Relaxed point defects in LaPt5 (P6/mmm)

Each is one defect in a periodic cell, named by the atoms that it adds and removes. Nearby atoms may have rearranged, and its site needn't be the most stable one. Unless it was free, the lattice is the bulk crystal's, which may come from another functional.

One Pt vacancy (La9Pt44), relaxed in r2SCAN:
53
Lattice="-8.1364 -4.6975 0 8.1364 -4.6975 0 0 0 13.1927" pbc="T T T"
La 0 -9.284 0
Pt -2.679 -7.81 0
Pt 2.679 -7.81 0
La -2.616 -4.753 0
La 2.616 -4.753 0
Pt 0 -3.17 0
Pt -2.712 -1.566 0
Pt 2.712 -1.566 0
Pt -4.054 -7.033 2.189
Pt -1.33 -7.031 2.177
Pt 1.33 -7.031 2.177
Pt 4.054 -7.033 2.189
Pt -5.443 -4.692 2.189
Pt 0 -4.728 2.177
Pt 5.443 -4.692 2.189
Pt -1.361 -2.368 2.189
Pt 1.361 -2.368 2.189
Pt 0 -6.263 4.383
La -2.716 -4.695 4.396
La 2.716 -4.695 4.396
Pt -5.413 -3.138 4.396
Pt 0 -3.119 4.396
Pt 5.413 -3.138 4.396
Pt -2.712 -1.566 4.394
Pt 2.712 -1.566 4.394
La 0 -0.005 4.396
Pt -4.066 -7.043 6.596
Pt -1.352 -7.044 6.596
Pt 1.352 -7.044 6.596
Pt 4.066 -7.043 6.596
Pt -5.428 -4.697 6.596
Pt 0 -4.702 6.596
Pt 5.428 -4.697 6.596
Pt -1.358 -2.352 6.596
Pt 1.358 -2.352 6.596
Pt 0 -6.263 8.81
La -2.716 -4.695 8.796
La 2.716 -4.695 8.796
Pt -5.413 -3.138 8.796
Pt 0 -3.119 8.796
Pt 5.413 -3.138 8.796
Pt -2.712 -1.566 8.798
Pt 2.712 -1.566 8.798
La 0 -0.005 8.796
Pt -4.054 -7.033 11.004
Pt -1.33 -7.031 11.016
Pt 1.33 -7.031 11.016
Pt 4.054 -7.033 11.004
Pt -5.443 -4.692 11.004
Pt 0 -4.728 11.016
Pt 5.443 -4.692 11.004
Pt -1.361 -2.368 11.004
Pt 1.361 -2.368 11.004
